Relaxed surfaces of Ca3Al2Si3O12 (Ia-3d)

Miller indices refer to the conventional cell with roughly a = 11.8 Å. A slab's termination, or an adsorbate's site, needn't be the most stable one. Unless it was free, the lattice is the bulk crystal's, which may come from another functional.

A (100) slab (16 Al, 24 Ca, 96 O and 24 Si atoms), relaxed in r2SCAN with the first 76 atoms held:
160
Lattice="11.846 0 0 0 11.846 0 0 0 28.9207" pbc="T T F"
O 3.496 2.508 11.809
O 8.35 3.415 11.809
O 2.427 8.431 11.809
O 9.419 9.338 11.809
O 1.791 0.453 12.445
O 10.055 5.47 12.445
O 4.132 6.376 12.445
O 7.714 11.393 12.445
O 11.312 1.791 12.526
O 0.534 4.132 12.526
O 6.457 7.714 12.526
O 5.389 10.055 12.526
Al 0 0 12.98
Al 5.923 0 12.98
Si 2.961 1.481 12.98
Ca 8.884 1.481 12.98
Ca 2.961 4.442 12.98
Si 8.884 4.442 12.98
Al 0 5.923 12.98
Al 5.923 5.923 12.98
Si 2.961 7.404 12.98
Ca 8.884 7.404 12.98
Ca 2.961 10.365 12.98
Si 8.884 10.365 12.98
O 6.457 1.791 13.433
O 5.389 4.132 13.433
O 11.312 7.714 13.433
O 0.534 10.055 13.433
O 4.132 0.453 13.514
O 7.714 5.47 13.514
O 1.791 6.376 13.514
O 10.055 11.393 13.514
O 2.427 2.508 14.15
O 9.419 3.415 14.15
O 3.496 8.431 14.15
O 8.35 9.338 14.15
Ca 0 2.961 14.46
Si 5.923 2.961 14.46
Si 0 8.884 14.46
Ca 5.923 8.884 14.46
O 0.453 0.534 14.77
O 11.393 5.389 14.77
O 5.47 6.457 14.77
O 6.376 11.312 14.77
O 8.431 1.171 15.407
O 3.415 4.752 15.407
O 9.338 7.094 15.407
O 2.508 10.675 15.407
O 4.752 2.427 15.488
O 7.094 3.496 15.488
O 1.171 8.35 15.488
O 10.675 9.419 15.488
Si 1.481 0 15.941
Ca 4.442 0 15.941
Si 7.404 0 15.941
Ca 10.365 0 15.941
Al 2.961 2.961 15.941
Al 8.884 2.961 15.941
Ca 1.481 5.923 15.941
Si 4.442 5.923 15.941
Ca 7.404 5.923 15.941
Si 10.365 5.923 15.941
Al 2.961 8.884 15.941
Al 8.884 8.884 15.941
O 10.675 2.427 16.394
O 1.171 3.496 16.394
O 7.094 8.35 16.394
O 4.752 9.419 16.394
O 2.508 1.171 16.475
O 9.338 4.752 16.475
O 3.415 7.094 16.475
O 8.431 10.675 16.475
O 6.376 0.534 17.112
O 5.47 5.389 17.112
O 11.393 6.457 17.112
O 0.453 11.312 17.112
O 0.035 7.452 7.771
O 11.811 10.317 7.771
Ca 0 2.961 8.433
Si 0 8.884 8.43
O 6.502 6.181 8.682
O 5.344 11.588 8.682
O 11.073 0.965 8.807
O 0.773 4.958 8.807
Ca 10.658 6.285 9.216
Ca 1.188 11.484 9.216
O 3.385 1.422 9.397
O 8.461 4.501 9.397
O 2.647 7.008 9.487
O 9.199 10.761 9.487
O 10.573 8.57 9.568
O 1.273 9.199 9.568
Si 4.349 0.11 9.845
Si 7.497 5.813 9.845
Ca 4.677 6.208 9.822
Ca 7.169 11.561 9.822
Si 10.2 0.14 9.884
Si 1.646 5.783 9.884
Al 2.935 8.767 10.124
Al 8.911 9.002 10.124
O 9.01 1.346 10.33
Al 2.751 2.785 10.268
Al 9.095 3.138 10.268
O 2.836 4.577 10.33
O 8.549 7.035 10.27
O 3.297 10.734 10.27
O 1.085 2.405 10.429
O 10.761 3.518 10.429
O 4.708 8.406 10.474
O 7.138 9.363 10.474
O 0.568 6.329 11.044
O 11.278 11.44 11.044
O 5.404 0.615 11.125
O 6.442 5.308 11.125
Ca 0 8.884 11.424
Si 5.923 8.884 11.441
Si 0 2.961 11.511
Ca 5.923 2.961 11.503
Ca 0 8.884 17.408
Si 5.923 8.884 17.436
Si 0 2.961 17.459
Ca 5.923 2.961 17.531
O 8.438 2.33 17.831
O 3.408 3.593 17.831
O 9.454 8.379 17.798
O 2.392 9.39 17.798
O 0.649 1.854 18.424
O 11.197 4.069 18.424
O 10.248 0.067 18.549
O 1.598 5.856 18.549
O 5.483 7.704 18.518
O 6.363 10.065 18.518
O 7.722 6.235 18.579
O 4.124 11.534 18.579
Al 0.223 0.246 18.694
Al 11.623 5.677 18.694
Al 6.022 0.126 18.784
Al 5.824 5.797 18.784
Ca 3.14 7.553 18.908
Ca 8.706 10.216 18.908
Si 9.031 1.292 19.005
Si 2.815 4.631 19.005
Si 8.887 7.308 19.018
Si 2.959 10.461 19.018
O 7.774 0.258 19.388
O 5.574 1.711 19.42
O 6.272 4.212 19.42
O 4.072 5.665 19.388
O 10.252 6.501 19.524
O 1.594 11.268 19.524
Ca 3.126 1.946 19.93
Ca 8.72 3.977 19.93
O 9.784 2.089 20.115
O 2.062 3.834 20.115
O 8.185 8.328 20.088
O 3.661 9.441 20.088
Ca 5.923 8.884 20.414
Si 5.923 2.961 20.574
O 7.329 2.907 21.278
O 4.517 3.016 21.278
